Relaxed structures from a DFT study of an O vacancy in amorphous In-Ga oxide (In:Ga = 2:1)

They can include metastable forms and reference structures, such as a clean host or a free molecule. Learned potentials proposed many of the starting structures, and made any amorphous part.

A periodic cell (Ga24In48O107, charge +2), relaxed in r2SCAN:
179
Lattice="13.2524 0 0 0 13.2524 0 0 0 13.2524" pbc="T T T"
O 9.851 6.764 0.063
O 13.14 0.907 0.153
O 6.511 10.89 0.245
Ga 4.173 7.34 0.384
O 10.474 2.262 0.558
Ga 12.257 2.682 0.631
O 12.015 4.629 0.599
Ga 0.577 5.26 0.604
Ga 10.195 4.989 0.733
O 11.796 11.321 0.714
In 4.047 0.184 0.795
O 9.411 9.584 0.832
O 1.758 3.899 0.938
O 1.09 9.984 0.946
O 3.141 11.632 1.004
O 7.41 6.786 1.273
O 8.373 12.76 1.276
Ga 12.447 12.907 1.29
O 2.739 1.645 1.477
O 4.518 5.91 1.456
O 3.967 8.848 1.479
In 3.72 3.85 1.6
In 0.199 8.259 1.819
O 7.558 2.547 1.942
In 9.199 7.794 1.88
In 9.938 11.304 1.885
O 0.919 6.327 2.044
In 9.339 1.257 2.098
Ga 1.69 11.276 2.115
In 6.701 11.549 2.271
O 12.866 2.449 2.365
Ga 6.011 6.511 2.438
O 5.378 13.219 2.388
O 9.687 5.347 2.45
O 11.049 13.206 2.494
O 11.411 7.86 2.598
O 0.531 12.676 2.617
In 1.387 1.52 3.105
O 4.65 3.067 3.241
O 8.299 10.673 3.227
Ga 4.346 9.245 3.315
In 6.228 1.637 3.454
O 5.797 8.008 3.467
O 2.703 10.787 3.528
In 8.28 4.263 3.585
O 0.248 9.426 3.65
O 10.045 2.673 3.727
O 6.385 5.215 3.681
O 5.361 10.735 3.67
O 10.944 10.786 3.782
Ga 11.881 2.926 3.873
In 1.135 5.162 3.896
O 8.96 7.661 3.918
Ga 11.709 9.144 3.946
O 8.696 0.322 4.075
In 10.784 6.219 4.107
O 12.286 4.703 4.16
In 4.093 12.348 4.218
O 3.349 5.584 4.257
In 12.102 12.554 4.346
O 1.634 3.196 4.417
O 2.661 0.602 4.466
Ga 4.838 4.483 4.457
O 12.534 1.384 4.807
O 7.463 2.764 4.801
O 5.662 0.274 4.913
In 7.303 8.272 4.943
In 9.045 11.583 4.922
O 0.882 6.907 4.995
O 3.542 8.818 5.048
Ga 9.006 1.814 5.12
O 9.393 5.131 5.243
In 1.596 10.184 5.206
O 11.355 7.957 5.372
O 0.161 11.664 5.726
In 3.011 2.22 5.762
In 2.825 6.956 5.768
O 4.62 3.532 5.977
O 3.19 11.471 6.148
O 10.718 12.257 6.056
O 8.902 9.787 6.184
O 6.98 6.57 6.324
O 6.351 9.386 6.358
Ga 8.653 5.866 6.717
In 13.123 7.564 6.73
Ga 10.243 8.691 6.748
O 8.085 12.301 6.721
In 6.165 0.163 6.839
O 9.795 1.738 6.764
In 4.422 9.879 6.773
In 12.819 1.491 6.853
O 1.464 8.921 6.932
O 4.178 1.089 7.268
Ga 7.434 10.597 7.34
O 1.579 1.491 7.375
O 12.181 3.356 7.446
O 1.458 5.796 7.413
O 4.032 6.665 7.435
Ga 9.839 13.215 7.444
O 9.28 7.406 7.638
O 11.832 9.204 7.602
In 12.418 11.53 7.566
O 5.646 11.559 7.64
In 2.735 12.842 7.671
O 11.99 6.175 7.791
Ga 5.827 6.492 7.777
O 6.914 1.746 7.851
Ga 13.213 4.82 7.935
In 5.183 2.981 7.956
O 11.755 0.266 8.089
O 9.208 4.828 8.159
O 6.205 4.778 8.35
In 10.312 3.022 8.427
O 3.266 3.84 8.442
O 1.159 11.577 8.577
Ga 2.893 5.716 8.688
O 3.895 9.653 8.815
In 1.74 9.526 8.984
O 9.137 0.03 9.132
O 7.434 10.155 9.114
O 11.036 11.08 9.097
In 1.867 2.608 9.321
In 10.526 6.115 9.329
O 6.11 7.549 9.268
O 0.625 4.278 9.567
O 2.252 7.538 9.616
In 8.077 8.254 9.633
Ga 11.525 9.392 9.568
In 5.349 11.101 9.678
O 3.563 12.635 9.653
In 7.47 1.144 9.788
O 8.75 2.824 9.845
In 7.632 4.569 9.771
O 10.242 8.132 9.96
O 5.551 2.42 10.119
O 13.231 9.032 10.141
O 0.85 1.063 10.248
O 11.047 4.035 10.314
O 3.942 5.794 10.28
In 4.313 7.892 10.422
O 8.532 6.3 10.536
In 10.537 12.49 10.494
O 6.276 12.776 10.593
In 1.64 12.395 10.658
O 12.149 6.349 10.776
In 4.478 0.832 10.998
O 11.004 1.18 11.041
O 2.99 2.724 11.124
Ga 12.78 4.53 11.061
In 4.589 4.094 11.187
In 0.98 7.38 11.282
O 12.742 12.273 11.331
O 4.848 9.876 11.405
Ga 12.734 0.976 11.493
O 1.752 10.473 11.458
O 6.62 4.562 11.659
O 7.957 8.914 11.743
O 11.044 9.758 11.675
In 9.795 2.712 11.755
O 9.091 11.795 11.849
O 8.032 1.494 12.011
In 11.145 7.663 12.028
O 13.093 2.92 12.11
O 0.918 5.471 12.091
O 2.801 0.274 12.22
Ga 9.312 10.064 12.315
O 2.933 7.882 12.358
In 12.977 10.399 12.415
In 7.666 6.235 12.51
O 5.695 7.574 12.505
Ga 6.306 9.371 12.487
In 7.354 12.756 12.581
In 1.875 2.182 12.812
O 5.637 0.789 12.879
O 8.869 4.283 12.926
O 12.992 8.148 12.944
In 3.063 9.977 13.005
In 6.82 2.795 13.166
O 4.803 3.379 13.194

A periodic cell (Ga24In48O107, charge +2), relaxed in HSE06:
179
Lattice="13.2524 0 0 0 13.2524 0 0 0 13.2524" pbc="T T T"
O 9.874 6.773 0.077
O 13.131 0.908 0.159
O 6.51 10.9 0.23
Ga 4.193 7.355 0.395
O 10.472 2.244 0.553
Ga 12.249 2.673 0.634
O 12.018 4.616 0.616
Ga 0.579 5.247 0.611
Ga 10.206 4.998 0.741
O 11.783 11.346 0.727
In 4.042 0.172 0.784
O 9.405 9.598 0.84
O 1.787 3.906 0.915
O 1.068 9.982 0.992
O 3.117 11.635 1.002
O 7.425 6.759 1.265
O 8.38 12.765 1.256
Ga 12.437 12.925 1.311
O 2.741 1.64 1.451
O 4.53 5.917 1.457
O 3.95 8.846 1.497
In 3.74 3.862 1.566
In 0.195 8.245 1.836
O 7.542 2.515 1.916
In 9.193 7.806 1.868
In 9.932 11.316 1.894
In 9.33 1.257 2.096
O 0.899 6.312 2.059
Ga 1.681 11.29 2.132
In 6.697 11.563 2.25
O 12.872 2.442 2.368
Ga 6.028 6.499 2.437
O 5.377 13.228 2.37
O 9.683 5.332 2.458
O 11.041 13.212 2.51
O 11.407 7.861 2.605
O 0.526 12.69 2.621
In 1.408 1.537 3.08
O 4.654 3.088 3.209
O 8.294 10.723 3.219
Ga 4.359 9.235 3.322
In 6.213 1.647 3.437
O 5.81 8.002 3.457
O 2.681 10.813 3.549
In 8.281 4.28 3.61
O 5.339 10.75 3.623
O 10.044 2.68 3.724
O 6.38 5.212 3.692
O 0.249 9.381 3.678
O 10.95 10.789 3.777
Ga 11.881 2.923 3.869
In 1.128 5.154 3.915
O 8.939 7.671 3.893
Ga 11.704 9.146 3.95
O 8.709 0.328 4.073
In 10.782 6.222 4.093
O 12.278 4.703 4.152
In 4.088 12.352 4.21
O 3.339 5.585 4.283
O 2.675 0.619 4.433
O 1.634 3.19 4.414
In 12.082 12.568 4.363
Ga 4.818 4.476 4.453
O 12.504 1.392 4.83
O 7.468 2.758 4.77
O 5.655 0.28 4.893
In 7.296 8.255 4.943
In 9.037 11.594 4.921
O 0.885 6.864 5.043
Ga 9.011 1.817 5.109
O 3.549 8.819 5.05
O 9.387 5.167 5.244
In 1.583 10.198 5.21
O 11.341 7.954 5.369
O 0.132 11.65 5.727
In 2.998 2.199 5.763
In 2.827 6.966 5.777
O 4.606 3.503 5.962
O 10.7 12.267 6.048
O 3.183 11.484 6.148
O 8.905 9.795 6.178
O 6.348 9.429 6.298
O 6.991 6.589 6.35
Ga 8.666 5.889 6.73
In 13.104 7.566 6.729
Ga 10.239 8.702 6.746
O 8.073 12.303 6.706
In 6.154 0.156 6.814
O 9.771 1.758 6.77
In 4.431 9.908 6.752
In 12.826 1.517 6.858
O 1.444 8.914 6.913
O 4.167 1.074 7.253
Ga 7.435 10.599 7.317
O 1.575 1.487 7.385
O 4.039 6.632 7.426
Ga 9.843 13.235 7.431
O 12.182 3.367 7.461
O 1.464 5.794 7.466
O 9.288 7.42 7.644
O 11.823 9.209 7.596
In 12.432 11.544 7.578
O 5.646 11.568 7.634
In 2.743 12.833 7.689
O 12.001 6.185 7.817
Ga 5.829 6.476 7.792
O 6.881 1.721 7.851
In 5.178 2.969 7.944
Ga 13.215 4.829 7.968
O 11.763 0.269 8.056
O 9.218 4.851 8.171
In 10.31 3.05 8.422
O 6.213 4.759 8.354
O 3.275 3.816 8.46
O 1.17 11.564 8.583
Ga 2.919 5.693 8.689
O 3.89 9.674 8.77
In 1.753 9.505 8.947
O 9.143 0.022 9.12
O 7.418 10.132 9.079
O 11.092 11.084 9.124
In 1.867 2.601 9.34
In 10.528 6.131 9.343
O 6.108 7.541 9.273
O 0.612 4.246 9.585
In 8.073 8.259 9.649
Ga 11.547 9.379 9.564
O 2.295 7.564 9.653
In 5.356 11.09 9.66
O 3.555 12.629 9.662
In 7.474 1.136 9.768
O 8.748 2.821 9.829
In 7.642 4.568 9.772
O 10.244 8.142 9.967
O 5.536 2.396 10.113
O 0.003 8.992 10.1
O 0.863 1.056 10.276
O 11.04 4.03 10.316
O 3.955 5.779 10.284
In 4.325 7.88 10.437
O 8.517 6.306 10.543
In 10.536 12.496 10.485
O 6.283 12.768 10.576
In 1.638 12.383 10.671
O 12.126 6.341 10.789
In 4.487 0.809 10.992
O 11.007 1.175 11.044
O 2.989 2.731 11.13
Ga 12.771 4.527 11.071
In 4.604 4.071 11.168
In 0.995 7.399 11.291
O 12.743 12.275 11.344
O 4.859 9.858 11.366
Ga 12.733 0.966 11.504
O 1.712 10.49 11.521
O 6.636 4.537 11.649
In 9.792 2.702 11.748
O 7.963 8.952 11.728
O 11.063 9.742 11.697
O 9.104 11.793 11.837
O 8.025 1.49 11.99
In 11.168 7.662 12.043
O 13.097 2.922 12.124
O 0.888 5.5 12.1
O 2.816 0.279 12.212
Ga 9.33 10.069 12.319
O 2.943 7.89 12.381
In 7.679 6.188 12.518
O 5.709 7.59 12.522
Ga 6.31 9.385 12.464
In 12.961 10.421 12.455
In 7.366 12.748 12.562
In 1.878 2.179 12.8
O 5.636 0.763 12.867
O 8.906 4.289 12.911
O 13.007 8.161 12.952
In 3.018 9.96 13.043
In 6.805 2.746 13.159
O 4.824 3.384 13.178

A periodic cell (Ga24In48O107, charge +2), relaxed in r2SCAN:
179
Lattice="13.2524 0 0 0 13.2524 0 0 0 13.2524" pbc="T T T"
O 13.12 0.827 0.104
O 9.858 6.785 0.064
O 6.506 10.905 0.228
Ga 4.174 7.377 0.383
O 10.482 2.206 0.527
Ga 12.244 2.68 0.646
O 12.008 4.627 0.657
Ga 10.195 5.025 0.744
O 11.793 11.311 0.712
In 4.057 0.254 0.79
Ga 0.558 5.31 0.78
O 9.384 9.598 0.821
O 1.094 10.081 0.944
O 3.182 11.689 1.059
O 2.656 1.767 1.267
O 7.398 6.814 1.258
O 8.36 12.768 1.272
Ga 12.441 12.892 1.318
O 4.509 5.947 1.447
O 3.992 8.893 1.464
In 3.673 3.904 1.559
O 1.629 4.141 1.767
In 0.13 8.415 1.813
O 7.555 2.547 1.938
In 9.181 7.819 1.889
In 9.927 11.305 1.882
In 9.333 1.257 2.1
O 0.834 6.551 2.074
Ga 1.709 11.344 2.133
In 6.691 11.554 2.258
O 12.796 2.323 2.363
Ga 6.007 6.516 2.43
O 5.379 13.245 2.367
O 9.666 5.377 2.453
O 11.029 13.185 2.496
O 11.357 7.922 2.599
O 0.539 12.723 2.627
In 1.431 1.654 3.036
O 4.618 3.055 3.187
O 8.288 10.678 3.217
Ga 4.336 9.247 3.316
In 6.215 1.656 3.451
O 5.783 8.002 3.471
O 2.693 10.769 3.534
In 8.287 4.276 3.602
O 10.026 2.689 3.715
O 6.382 5.201 3.654
O 0.196 9.471 3.702
O 5.358 10.738 3.657
In 1.186 5.128 3.779
O 10.922 10.804 3.799
Ga 11.871 2.921 3.875
O 8.943 7.659 3.924
Ga 11.661 9.153 3.985
O 8.711 0.322 4.082
O 12.297 4.697 4.077
In 10.806 6.213 4.087
O 3.364 5.567 4.246
In 4.095 12.345 4.193
O 2.713 0.649 4.334
Ga 4.836 4.458 4.422
In 12.108 12.566 4.351
O 1.544 3.154 4.555
O 12.442 1.387 4.844
O 7.46 2.767 4.802
O 5.679 0.254 4.888
In 7.29 8.252 4.946
In 9.047 11.579 4.915
O 0.886 6.824 5.011
O 3.535 8.803 5.048
Ga 9.008 1.819 5.118
In 1.58 10.183 5.214
O 9.417 5.141 5.255
O 11.341 7.929 5.384
O 0.183 11.71 5.745
In 3.002 2.202 5.75
In 2.825 6.924 5.753
O 4.634 3.5 5.941
O 3.195 11.468 6.122
O 10.724 12.245 6.071
O 8.911 9.785 6.186
O 6.994 6.553 6.33
O 6.35 9.372 6.36
Ga 8.678 5.871 6.733
In 13.127 7.518 6.719
O 8.083 12.293 6.707
In 6.168 0.149 6.818
O 9.8 1.745 6.766
Ga 10.242 8.684 6.764
In 4.417 9.863 6.762
In 12.813 1.489 6.854
O 1.452 8.905 6.927
O 4.168 1.08 7.228
Ga 7.443 10.586 7.329
O 1.563 1.445 7.435
O 4.033 6.659 7.432
Ga 9.835 13.217 7.427
O 12.218 3.341 7.53
O 1.455 5.793 7.47
O 11.849 9.179 7.596
O 5.647 11.548 7.627
In 12.404 11.526 7.56
In 2.744 12.815 7.648
O 9.264 7.42 7.665
O 6.911 1.733 7.833
Ga 5.831 6.49 7.773
In 5.194 2.979 7.922
O 12.002 6.163 7.854
Ga 13.232 4.818 8.019
O 11.756 0.265 8.111
O 9.239 4.828 8.174
O 6.207 4.773 8.349
In 10.332 3.011 8.444
O 3.279 3.835 8.433
O 1.157 11.558 8.572
Ga 2.909 5.716 8.7
O 3.885 9.643 8.803
In 1.728 9.482 8.979
O 9.108 0.018 9.104
O 7.446 10.141 9.104
O 10.991 11.041 9.056
In 1.88 2.593 9.302
O 6.117 7.539 9.27
In 10.564 6.067 9.4
In 8.098 8.235 9.614
Ga 11.54 9.374 9.555
O 3.571 12.632 9.607
O 0.659 4.263 9.653
O 2.253 7.522 9.66
In 5.365 11.082 9.661
In 7.474 1.156 9.776
O 8.771 2.826 9.843
In 7.642 4.567 9.761
O 10.288 8.084 9.979
O 5.576 2.419 10.094
O 13.235 9.032 10.159
O 3.948 5.785 10.293
O 11.079 4.049 10.382
In 4.322 7.892 10.436
In 10.487 12.454 10.447
O 0.918 1.102 10.463
O 8.544 6.29 10.542
In 1.655 12.35 10.605
O 6.285 12.769 10.582
O 12.242 6.336 10.868
In 4.52 0.806 10.955
O 10.968 1.173 10.98
O 3.043 2.671 11.09
In 4.613 4.083 11.169
Ga 12.835 4.527 11.167
O 12.704 12.224 11.234
In 1.016 7.345 11.36
O 4.85 9.892 11.393
Ga 12.646 0.865 11.497
O 1.756 10.478 11.473
O 6.642 4.553 11.653
O 7.954 8.912 11.723
O 11.02 9.78 11.655
In 9.793 2.716 11.766
O 9.071 11.803 11.84
O 8.028 1.508 12.001
In 11.159 7.689 12.038
O 2.893 0.133 12.174
O 13.129 2.931 12.202
O 1.004 5.422 12.274
Ga 9.296 10.071 12.304
O 2.934 7.924 12.368
In 12.969 10.41 12.385
In 7.668 6.241 12.507
O 5.687 7.586 12.481
Ga 6.308 9.382 12.471
In 1.801 1.926 12.581
In 7.351 12.776 12.581
O 5.644 0.839 12.863
O 8.881 4.289 12.946
O 12.993 8.221 12.933
In 3.071 10.037 13.029
In 6.818 2.812 13.174
O 4.798 3.441 13.19

A periodic cell (Ga24In48O107, charge +2), relaxed in HSE06:
179
Lattice="13.2524 0 0 0 13.2524 0 0 0 13.2524" pbc="T T T"
O 13.109 0.828 0.109
O 9.888 6.796 0.08
O 6.503 10.911 0.208
Ga 4.194 7.39 0.393
O 10.482 2.2 0.523
Ga 12.242 2.675 0.646
O 12.017 4.619 0.672
O 11.772 11.344 0.72
In 4.048 0.237 0.778
Ga 10.211 5.032 0.753
Ga 0.565 5.302 0.79
O 9.38 9.613 0.829
O 1.059 10.079 1.003
O 3.141 11.695 1.064
O 2.657 1.764 1.243
O 8.365 12.773 1.247
O 7.419 6.784 1.25
Ga 12.425 12.916 1.339
O 4.526 5.95 1.443
In 3.689 3.91 1.54
O 3.963 8.887 1.487
O 1.663 4.159 1.777
In 0.123 8.398 1.838
O 7.536 2.51 1.902
In 9.18 7.829 1.877
In 9.918 11.321 1.887
In 9.321 1.261 2.091
O 0.804 6.536 2.094
Ga 1.686 11.36 2.163
In 6.686 11.567 2.231
O 5.375 13.251 2.347
O 12.808 2.328 2.364
Ga 6.026 6.503 2.424
O 9.671 5.363 2.463
O 11.015 13.199 2.511
O 11.349 7.927 2.611
O 0.519 12.736 2.639
In 1.45 1.678 3.011
O 4.631 3.074 3.164
O 8.283 10.732 3.207
Ga 4.348 9.238 3.323
In 6.208 1.662 3.43
O 5.794 7.997 3.453
In 8.295 4.302 3.634
O 2.668 10.794 3.56
O 5.335 10.754 3.607
O 10.027 2.699 3.709
O 6.385 5.203 3.666
O 0.192 9.429 3.735
In 1.19 5.118 3.792
O 10.925 10.812 3.795
Ga 11.871 2.921 3.87
O 8.921 7.67 3.9
Ga 11.651 9.16 3.994
O 8.716 0.332 4.074
O 12.295 4.696 4.076
In 10.812 6.217 4.076
In 4.09 12.351 4.179
O 2.727 0.664 4.296
O 3.363 5.567 4.27
Ga 4.828 4.454 4.422
In 12.086 12.584 4.367
O 1.554 3.144 4.548
O 7.467 2.767 4.767
O 5.666 0.268 4.87
O 12.416 1.399 4.868
In 7.279 8.229 4.941
In 9.041 11.594 4.91
O 3.548 8.804 5.049
Ga 9.013 1.824 5.102
O 0.895 6.776 5.056
In 1.565 10.199 5.223
O 9.417 5.182 5.261
O 11.328 7.926 5.384
In 3.002 2.179 5.74
O 0.151 11.698 5.748
In 2.83 6.934 5.758
O 4.627 3.476 5.93
O 3.187 11.484 6.121
O 10.706 12.262 6.061
O 8.925 9.802 6.18
O 6.353 9.419 6.292
O 7.001 6.567 6.352
In 13.11 7.51 6.716
In 4.43 9.895 6.735
O 8.071 12.3 6.688
In 6.156 0.145 6.792
O 9.773 1.767 6.767
Ga 8.691 5.901 6.751
Ga 10.24 8.695 6.767
In 12.819 1.513 6.862
O 1.433 8.892 6.903
O 4.154 1.068 7.212
Ga 7.452 10.588 7.302
O 1.557 1.441 7.449
O 4.038 6.626 7.422
Ga 9.835 13.24 7.413
O 12.212 3.35 7.544
O 1.455 5.794 7.526
O 11.844 9.178 7.592
In 12.41 11.54 7.573
O 5.651 11.557 7.618
O 9.257 7.447 7.674
In 2.748 12.807 7.663
O 6.878 1.711 7.831
Ga 5.83 6.472 7.788
In 5.186 2.97 7.914
O 12.007 6.169 7.877
O 11.759 0.269 8.082
Ga 13.231 4.823 8.052
O 9.248 4.857 8.189
In 10.323 3.042 8.432
O 6.215 4.754 8.356
O 3.287 3.812 8.451
O 1.165 11.543 8.579
Ga 2.932 5.695 8.702
O 3.876 9.667 8.747
In 1.743 9.456 8.933
O 9.112 0.014 9.091
O 7.436 10.116 9.064
O 11.04 11.039 9.081
In 1.882 2.58 9.315
O 6.116 7.531 9.272
In 10.575 6.071 9.428
In 8.098 8.235 9.623
Ga 11.566 9.356 9.551
In 5.378 11.067 9.636
O 3.558 12.627 9.612
O 0.646 4.225 9.668
O 2.3 7.545 9.695
In 7.475 1.151 9.757
O 8.771 2.825 9.826
In 7.649 4.567 9.766
O 10.299 8.081 9.99
O 5.564 2.395 10.089
O 0.016 8.998 10.119
O 3.965 5.769 10.296
O 11.076 4.055 10.385
In 10.483 12.459 10.436
O 0.922 1.086 10.486
In 4.339 7.877 10.453
O 8.528 6.294 10.552
In 1.652 12.329 10.614
O 6.29 12.762 10.561
In 4.525 0.782 10.947
O 12.244 6.332 10.883
O 10.968 1.164 10.993
O 3.042 2.662 11.09
In 4.621 4.058 11.153
Ga 12.839 4.525 11.181
O 12.699 12.218 11.243
O 4.876 9.865 11.334
In 1.027 7.366 11.366
Ga 12.642 0.844 11.508
O 1.712 10.501 11.552
O 6.655 4.52 11.652
O 7.965 8.944 11.704
O 11.037 9.76 11.675
In 9.788 2.709 11.76
O 9.081 11.797 11.823
O 8.018 1.505 11.977
In 11.185 7.687 12.051
O 2.904 0.13 12.166
O 13.148 2.939 12.222
O 0.995 5.451 12.285
Ga 9.312 10.072 12.308
O 2.942 7.934 12.393
Ga 6.314 9.393 12.44
In 12.947 10.432 12.431
In 7.686 6.188 12.518
O 5.699 7.601 12.501
In 1.803 1.907 12.564
In 7.361 12.766 12.559
O 5.638 0.81 12.85
O 8.924 4.302 12.928
O 13.008 8.236 12.941
In 3.005 10.013 13.089
In 6.788 2.758 13.161
O 4.802 3.445 13.177

A periodic cell (Ga24In48O107, charge +2), relaxed in r2SCAN:
179
Lattice="13.2524 0 0 0 13.2524 0 0 0 13.2524" pbc="T T T"
O 9.902 6.736 0.068
Ga 4.385 7.145 0.055
O 13.162 0.947 0.245
O 6.568 10.903 0.247
O 10.484 2.523 0.606
O 12.046 4.692 0.588
Ga 0.601 5.265 0.6
Ga 12.317 2.721 0.702
Ga 10.206 4.906 0.743
O 4.885 8.827 0.727
In 3.862 0.059 0.79
O 1.797 3.88 0.82
O 3.17 11.342 0.891
O 9.414 9.587 0.995
O 0.246 11.085 1.013
O 7.301 6.855 1.172
Ga 12.653 12.741 1.308
O 4.448 5.934 1.415
O 10.824 12.837 1.424
O 2.62 1.561 1.525
O 8.039 12.874 1.488
In 3.695 3.852 1.561
In 9.157 7.68 1.826
In 9.406 1.237 1.911
O 7.541 2.524 1.898
Ga 1.807 10.801 2.024
In 9.499 11.357 2.025
O 0.984 6.07 2.174
O 2.422 8.986 2.281
In 6.375 11.456 2.278
O 9.606 5.377 2.424
Ga 5.954 6.51 2.384
O 5.139 13.196 2.393
O 12.936 2.703 2.455
O 11.553 7.788 2.734
In 0.608 7.956 2.809
O 13.221 13.106 3.003
In 1.323 1.467 3.237
O 4.644 3.086 3.186
Ga 4.072 9.067 3.308
In 6.133 1.58 3.356
O 7.953 10.69 3.408
In 8.244 4.155 3.544
O 5.577 7.938 3.479
O 4.899 10.669 3.496
O 10.024 2.709 3.574
O 6.376 5.197 3.62
O 2.171 11.513 3.619
O 10.751 10.86 3.766
Ga 11.838 3.026 3.919
O 8.935 7.775 3.86
Ga 11.499 9.207 3.939
In 1.064 5.01 4.021
O 0.05 9.616 3.955
O 9.57 0.131 4.053
In 10.701 6.255 4.117
In 3.967 12.448 4.24
O 12.198 4.78 4.331
O 3.281 5.511 4.31
Ga 4.832 4.476 4.431
In 11.841 12.69 4.52
O 2.767 0.84 4.591
O 7.563 2.465 4.665
O 1.409 3.125 4.699
O 5.85 0.036 4.787
O 0.833 6.997 4.82
In 7.231 8.341 4.852
O 12.158 1.528 4.98
Ga 9.213 1.708 5.011
In 8.987 11.504 5.032
O 3.349 8.896 5.079
O 9.303 5.126 5.199
In 1.42 10.544 5.315
O 11.242 8.014 5.42
In 2.773 6.987 5.727
O 4.734 3.481 5.927
In 2.937 2.387 5.975
O 0.094 12.082 5.951
O 6.998 6.62 6.235
O 6.254 9.473 6.234
O 8.796 9.72 6.23
O 3.149 11.542 6.192
O 10.656 12.064 6.307
Ga 8.641 5.872 6.712
In 13.049 7.673 6.669
O 8.029 12.3 6.739
In 6.138 0.175 6.774
O 9.697 1.696 6.773
Ga 10.173 8.7 6.836
In 4.342 9.91 6.752
In 12.827 1.48 6.902
O 1.32 9.066 6.924
O 1.416 5.818 7.238
O 4.192 1.083 7.256
O 4.017 6.622 7.348
Ga 7.341 10.582 7.34
O 1.549 1.462 7.503
O 12.203 3.381 7.472
Ga 9.769 13.211 7.531
O 5.605 11.572 7.648
Ga 5.827 6.465 7.653
O 9.264 7.373 7.713
O 11.749 9.252 7.667
In 12.362 11.64 7.738
In 2.728 12.879 7.739
O 12.001 6.272 7.82
O 6.903 1.705 7.858
In 5.197 2.956 7.949
Ga 13.179 4.88 7.904
O 9.242 4.808 8.125
O 11.646 0.402 8.197
O 3.146 3.755 8.204
O 6.233 4.759 8.244
In 10.335 2.998 8.396
Ga 2.839 5.657 8.557
O 1.144 11.598 8.661
O 3.877 9.63 8.794
In 1.731 9.528 8.992
O 6.138 7.552 9.094
O 7.41 10.141 9.113
O 9.059 13.174 9.217
O 11.105 11.107 9.315
In 1.801 2.627 9.368
In 10.505 6.164 9.374
O 0.654 4.381 9.541
O 2.222 7.489 9.507
Ga 11.514 9.363 9.593
In 7.652 4.525 9.678
In 8.046 8.256 9.712
In 5.388 11.084 9.681
O 3.556 12.627 9.696
In 7.437 1.117 9.8
O 8.768 2.769 9.818
O 5.51 2.388 10.081
O 3.914 5.68 10.107
O 10.212 8.192 10.075
O 13.225 9.081 10.202
O 0.8 1.067 10.329
O 11.056 4.019 10.31
In 4.379 7.786 10.252
O 8.527 6.263 10.462
O 6.252 12.771 10.637
In 1.619 12.395 10.698
In 10.427 12.473 10.652
O 12.128 6.361 10.813
In 4.455 0.821 11.02
O 2.99 2.698 11.108
Ga 12.775 4.543 11.064
O 10.958 1.118 11.219
In 4.604 4.081 11.156
In 1.073 7.346 11.261
O 5.025 9.766 11.307
O 1.896 10.422 11.408
O 12.776 12.245 11.513
Ga 12.707 0.956 11.6
O 6.661 4.425 11.559
In 9.785 2.748 11.732
O 7.939 8.826 11.885
O 5.769 7.207 12.046
O 11.071 9.746 11.963
O 9.053 11.741 12.035
O 8.035 1.457 12.053
O 13.066 2.928 12.12
O 0.929 5.461 12.083
O 2.746 0.244 12.236
In 11.352 7.667 12.228
O 3.037 7.793 12.2
In 13.139 10.279 12.287
In 7.675 6.157 12.424
Ga 9.285 9.985 12.442
In 7.268 12.744 12.644
Ga 6.266 9.216 12.679
In 3.404 9.875 12.735
In 1.841 2.154 12.815
O 5.522 0.772 12.925
O 8.843 4.316 12.896
O 0.025 8.222 12.94
In 6.784 2.763 13.142
O 4.805 3.436 13.165
